Relaxed structures from a DFT study of amorphous Rh35Al65; melt-quenched

They can include metastable forms, forms that only their symmetry keeps from distorting, and reference structures, such as a clean host or a free molecule. Many lattices were held, and may come from another functional. Learned potentials proposed many of the starting structures, and made any amorphous part.

A cell of the glass (91 Al and 49 Rh atoms), relaxed in PBEsol with its volume free:
140
Lattice="12.7517 0 0 0 12.7517 0 0 0 12.7517" pbc="T T T"
Al 7.145 0.48 0.195
Al 8.536 4.097 0.209
Rh 5.197 2.219 0.301
Al 9.427 8.842 0.375
Rh 2.12 6.15 0.527
Al 4.759 9.781 0.468
Rh 8.51 6.451 0.733
Al 12.405 6.892 0.718
Al 0.756 1.474 0.788
Rh 9.55 11.369 0.908
Al 2.581 11.543 0.909
Rh 6.765 8.622 1.17
Rh 0.085 11.814 1.258
Al 3.761 4.063 1.407
Rh 6.137 4.795 1.374
Al 4.495 7.012 1.423
Rh 2.756 8.865 1.534
Al 11.007 0.768 1.637
Al 1.08 4.1 1.65
Al 10.995 4.653 1.638
Rh 11.614 9.164 1.553
Rh 6.699 11.336 1.845
Al 5.015 0.453 2.034
Al 7.024 2.578 2.046
Rh 9.503 2.639 2.179
Al 10.096 7.308 2.37
Al 8.499 0.11 2.723
Al 6.87 6.763 2.669
Al 8.534 9.854 2.686
Al 0.893 10.095 2.784
Al 2.246 6.635 2.933
Al 4.126 10.634 2.888
Al 2.496 1.812 3.005
Al 8.575 4.882 2.963
Al 10.939 11.181 3.065
Rh 12.645 2.545 3.192
Rh 4.934 2.819 3.295
Al 4.684 5.279 3.631
Al 0.139 0.092 3.697
Al 12.481 7.887 3.678
Rh 2.328 4.203 3.849
Al 6.321 9.079 3.79
Al 0.079 5.102 3.937
Rh 4.002 0.247 4.224
Rh 10.345 9.084 4.192
Al 6.287 11.747 4.188
Rh 10.396 0.76 4.26
Al 10.652 3.637 4.26
Rh 10.766 6.17 4.442
Al 8.417 2.356 4.504
Rh 2.008 8.58 4.457
Al 4.213 7.743 4.628
Al 2.194 11.482 4.714
Al 8.573 7.211 4.888
Al 5.929 1.339 5.22
Al 6.35 3.982 5.167
Rh 6.315 6.534 5.187
Rh 4.499 10.171 5.196
Rh 1.602 1.311 5.406
Al 3.672 2.795 5.441
Rh 0.08 10.29 5.434
Rh 8.702 4.623 5.557
Al 2.353 5.923 5.63
Al 8.557 9.817 5.63
Al 11.994 1.882 5.84
Al 10.696 11.414 5.797
Al 8.425 0.12 5.941
Al 1.033 3.719 6.192
Al 0.522 7.833 6.356
Al 10.504 8 6.366
Al 3.507 0.137 6.695
Al 2.276 9.938 6.729
Al 6.462 10.821 6.66
Al 11.346 5.386 6.772
Al 0.38 12.407 6.821
Rh 7.417 2.296 6.915
Al 5.441 8.453 6.897
Al 4.755 5.736 6.991
Al 9.76 3.051 7.17
Rh 3.062 7.704 7.212
Rh 10.627 0.614 7.433
Al 7.333 5.573 7.383
Rh 7.853 8.109 7.388
Rh 3.113 3.977 7.54
Rh 0.935 5.776 7.681
Al 5.12 2.642 7.827
Al 12.336 10.015 7.813
Rh 8.713 11.18 7.812
Rh 4.302 10.843 7.872
Al 1.606 1.905 8.14
Rh 11.971 3.327 8.132
Al 6.015 0.111 8.225
Rh 11.677 7.624 8.435
Al 9.752 9.13 8.734
Al 8.52 0.898 8.798
Al 9.403 6.464 8.843
Al 7.393 3.394 9.144
Al 3.11 6.003 9.074
Rh 3.715 0.647 9.193
Al 1.288 7.968 9.199
Al 2.194 11.183 9.216
Rh 0.318 0.042 9.286
Al 3.953 8.806 9.336
Al 7.081 9.796 9.277
Rh 5.35 4.787 9.375
Al 6.326 7.073 9.378
Al 10.829 11.661 9.449
Al 12.065 5.479 9.623
Al 11.01 1.596 9.714
Rh 1.443 4.154 9.766
Al 3.57 2.993 10.014
Al 9.968 3.962 10.1
Rh 0.082 9.888 10.224
Al 4.869 11.223 10.244
Rh 7.268 12.154 10.341
Al 5.696 1.252 10.75
Rh 8.008 5.352 10.657
Al 0.729 2.051 10.784
Rh 9.376 10.11 10.929
Al 11.226 7.979 10.961
Rh 5.671 8.725 11.125
Rh 8.228 2.238 11.18
Al 8.238 7.825 11.165
Al 3.626 5.147 11.512
Rh 2.882 10.166 11.465
Al 0.986 11.893 11.524
Al 6.148 3.884 11.599
Al 9.363 12.721 11.562
Al 3.227 7.783 11.779
Rh 11.711 0.585 11.877
Al 3.215 1.023 11.882
Al 0.413 4.834 11.883
Rh 10.768 5.511 11.966
Al 11.422 10.685 12.206
Al 6.281 6.544 12.27
Al 7.277 10.495 12.259
Al 10.712 2.743 12.441
Rh 2.274 3.225 12.38
Rh 4.878 12.144 12.492
Al 0.852 9.209 12.678

A cell of the glass (91 Al and 49 Rh atoms), relaxed in PBEsol with its volume free:
140
Lattice="12.746 0 0 0 12.746 0 0 0 12.746" pbc="T T T"
Rh 1.378 8.474 0.031
Al 10.519 5.131 0.116
Rh 4.797 12.635 0.082
Al 5.399 9.796 0.267
Al 11.405 0.924 0.414
Al 0.859 2.666 0.393
Al 3.695 7.677 0.626
Al 3.33 4.542 0.842
Al 6.507 1.507 0.92
Rh 8.189 5.76 0.875
Al 0.835 10.738 1.075
Rh 11.123 11.315 1.119
Rh 8.648 2.731 1.237
Al 6.389 4.045 1.44
Rh 7.613 9.8 1.389
Rh 2.072 0.554 1.5
Al 8.816 12.251 1.463
Rh 11.447 3.269 1.581
Al 9.835 7.484 1.634
Al 12.55 7.497 1.723
Al 3.552 11.227 1.685
Rh 4.263 2.358 1.893
Rh 2.057 6.41 2.021
Al 6.93 7.563 2.038
Al 6.159 11.791 2.202
Al 2.226 8.921 2.427
Rh 4.971 9.078 2.544
Al 0.203 4.884 2.638
Al 10.321 1.342 2.733
Al 9.575 4.859 2.712
Al 4.579 6.474 2.75
Al 9.663 9.904 2.767
Al 12.701 12.682 2.799
Al 1.241 2.306 3.235
Rh 7.94 0.728 3.327
Al 12.217 10.068 3.43
Rh 7.036 5.542 3.471
Rh 1.792 11.077 3.509
Al 5.078 3.988 3.57
Al 7.824 3.138 3.71
Rh 11.113 7.86 3.699
Al 3.295 0.391 3.755
Al 5.659 1.476 3.76
Al 7.066 9.869 3.929
Al 11.251 3.448 4.045
Al 2.611 5.127 4.018
Rh 10.475 11.894 4.065
Al 8.807 7.169 4.316
Al 0.728 7.034 4.425
Rh 3.156 7.845 4.373
Al 4.087 10.208 4.554
Rh 3.348 2.758 4.713
Al 5.809 7.73 4.66
Rh 5.815 11.975 4.729
Rh 12.107 1.333 4.864
Rh 0.666 4.078 5.097
Al 9.579 1.607 5.238
Al 11.19 5.848 5.227
Rh 4.731 5.6 5.313
Al 8.285 11.896 5.268
Rh 9.229 4.258 5.486
Al 1.474 9.418 5.45
Al 10.211 9.652 5.468
Al 0.563 12.019 5.489
Rh 7.184 1.844 5.835
Al 7.184 5.671 5.983
Rh 3.071 11.95 6
Al 1.55 1.805 6.129
Rh 7.764 8.514 6.117
Al 4.686 1.012 6.273
Al 5.377 3.465 6.361
Rh 12.115 8.014 6.479
Al 10.855 12.303 6.546
Al 3.11 6.97 6.567
Al 11.801 3.05 6.675
Al 2.866 4.302 6.662
Al 6.43 10.546 6.713
Al 0.359 5.71 7.12
Al 9.77 7.572 7.141
Al 5.861 7.559 7.311
Al 3.358 10.068 7.532
Rh 0.856 10.666 7.517
Rh 9.706 2.127 7.634
Rh 9.024 10.856 7.551
Al 7.786 0.302 7.655
Al 7.74 3.563 7.651
Al 10.172 4.904 7.845
Rh 12.566 0.822 7.855
Al 2.259 0.106 8.109
Rh 1.131 3.387 8.146
Rh 5.139 5.312 8.145
Al 1.235 8.308 8.138
Al 11.277 9.951 8.233
Rh 7.967 6.221 8.294
Rh 5.851 1.898 8.411
Al 4.875 12.262 8.494
Rh 2.345 5.851 8.673
Al 7.972 8.845 8.731
Rh 5.443 9.641 8.76
Al 3.844 7.771 8.947
Al 10.312 0.182 9.088
Al 3.66 3.273 9.132
Al 11.661 7.438 9.057
Al 11.443 2.814 9.303
Al 0.595 11.813 9.686
Rh 9.024 3.935 9.83
Al 0.254 5.157 9.826
Al 6.367 4.086 9.853
Al 8.07 1.628 9.955
Al 6.308 7.222 9.992
Al 8.508 11.168 9.955
Al 1.346 1.872 10.074
Rh 0.075 9.388 10.226
Al 9.577 6.276 10.381
Rh 9.905 8.875 10.421
Rh 3.075 12.638 10.475
Al 4.069 5.6 10.603
Al 1.74 7.38 10.637
Rh 11.973 0.911 10.822
Al 5.329 1.352 10.758
Al 4.866 10.931 10.793
Rh 7.055 9.537 11.094
Al 2.346 10.147 11.125
Rh 2.222 3.981 11.19
Rh 4.348 8.331 11.22
Al 11.313 11.32 11.255
Rh 12.071 3.778 11.515
Rh 11.874 6.81 11.477
Rh 9.289 0.082 11.721
Al 9.952 2.535 11.737
Rh 5.114 3.712 12.044
Al 7.757 3.979 11.975
Al 1.188 0.016 12.092
Al 8.214 7.777 12.228
Al 7.033 11.878 12.171
Al 3.271 1.892 12.316
Al 9.246 10.249 12.435
Al 5.837 6.167 12.528
Al 11.683 9.098 12.498
Al 0.919 5.583 12.671

A cell of the glass (91 Al and 49 Rh atoms), relaxed in PBEsol with its volume free:
140
Lattice="12.7185 0 0 0 12.7185 0 0 0 12.7185" pbc="T T T"
Al 0.268 7.18 0.016
Rh 1.039 2.736 0.071
Rh 4.903 6.109 0.14
Al 9.881 0.713 0.162
Al 9.02 4.722 0.169
Al 6.854 8.69 0.251
Al 0.157 0.351 0.406
Al 9.702 9.446 0.514
Al 0.057 9.71 0.457
Al 3.959 12.539 0.582
Rh 11.733 5.048 0.977
Al 2.672 6.419 1.087
Rh 2.266 8.959 1.212
Al 7.051 6.225 1.314
Al 10.616 7.176 1.383
Rh 6.16 12.283 1.726
Al 7.933 1.305 1.754
Al 5.295 1.969 1.807
Rh 9.958 2.96 1.799
Al 4.585 10.125 1.757
Rh 7.214 3.764 1.916
Al 1.202 4.527 1.993
Rh 9.2 11.467 1.953
Al 12.326 2.484 2.091
Al 4.681 4.551 2.057
Al 11.676 11.287 2.147
Al 2.188 1.803 2.247
Al 1.984 11.41 2.215
Al 4.648 7.322 2.536
Rh 8.411 8.112 2.484
Al 7.169 10.214 2.611
Al 9.057 5.348 2.788
Al 0.176 8.197 2.76
Al 10.496 0.819 2.864
Rh 0.365 0.349 3.169
Rh 2.261 7.054 3.422
Al 4.285 0.058 3.523
Al 2.886 9.369 3.741
Al 10.434 9.352 3.659
Rh 3.94 2.692 3.809
Rh 10.854 6.728 3.766
Rh 6.559 1.506 3.882
Al 8.773 2.788 3.926
Al 11.163 4.119 3.865
Rh 5.548 9.063 4.021
Al 8.256 12.401 3.993
Rh 0.883 3.241 4.189
Al 6.198 3.991 4.163
Al 2.782 4.782 4.156
Al 7.066 6.801 4.258
Al 0.291 10.595 4.441
Al 0.369 5.888 4.545
Rh 10.862 11.823 4.57
Rh 2.41 11.603 4.822
Rh 4.76 5.933 4.858
Al 2.194 1.332 5.14
Al 7.961 9.184 5.111
Al 12.027 1.615 5.162
Al 6.129 11.474 5.209
Rh 0.016 8.309 5.333
Al 9.293 5.393 5.575
Al 2.419 7.417 5.93
Al 9.709 0.706 5.983
Rh 4.644 0.757 5.954
Al 7.452 2.35 6.038
Al 3.999 10.161 6.038
Al 10.456 7.673 6.111
Rh 10.033 3.149 6.165
Al 5.522 7.956 6.202
Rh 8.458 11.304 6.202
Al 4.085 3.367 6.273
Al 12.32 3.976 6.43
Al 10.993 10.206 6.45
Rh 1.922 4.949 6.551
Al 6.578 5.18 6.558
Al 0.028 12.254 6.637
Rh 8.007 7.263 6.683
Al 1.288 9.629 7.229
Al 2.67 12.259 7.212
Rh 1.022 1.931 7.32
Al 0.046 6.556 7.264
Al 4.223 6.035 7.427
Al 6.686 0.151 7.506
Al 6.92 10.011 7.748
Rh 6.104 2.894 7.862
Rh 3.642 8.555 7.86
Al 11.309 1.873 8.005
Rh 10.327 6 7.954
Rh 8.727 1.425 8.079
Al 8.58 3.994 8.149
Rh 9.35 9.263 8.085
Rh 4.825 11.416 8.144
Al 4.144 1.453 8.328
Al 9.574 11.824 8.388
Al 6.48 7.471 8.6
Rh 3.565 4.006 8.725
Rh 11.971 10.86 8.716
Al 1.053 4.211 8.767
Al 11.486 8.38 8.786
Al 2.335 6.544 8.978
Al 0.903 0.272 9.169
Rh 2.22 10.829 9.407
Al 5.994 4.657 9.503
Al 11.203 4.454 9.558
Al 9.07 7.344 9.743
Rh 12.71 6.492 9.788
Al 4.675 9.58 9.878
Al 7.142 2.035 9.97
Rh 4.661 6.836 10.004
Al 6.727 11.447 10.027
Al 9.721 2.406 10.219
Rh 12.46 2.42 10.171
Al 1.136 8.736 10.203
Al 11.182 0.164 10.342
Al 2.238 2.465 10.275
Rh 8.792 4.912 10.442
Rh 7.241 8.992 10.414
Al 4.214 12.359 10.407
Al 9.496 10.186 10.488
Rh 4.735 2.296 10.634
Rh 8.718 0.053 10.665
Al 0.318 11.158 10.996
Al 3.632 4.757 11.131
Al 6.822 6.479 11.212
Rh 11.424 8.693 11.319
Rh 2.106 0.316 11.533
Al 10.86 6.173 11.503
Rh 2.323 6.885 11.485
Al 0.711 4.832 11.597
Al 2.747 10.533 11.969
Al 6.308 0.756 12.093
Rh 8.281 2.464 12.222
Al 4.244 8.347 12.233
Rh 5.435 10.643 12.157
Al 11.252 3.078 12.294
Al 6.136 3.811 12.292
Rh 8.828 7.286 12.341
Rh 11.01 11.385 12.37
Al 7.871 11.38 12.577
Al 3.443 2.397 12.685
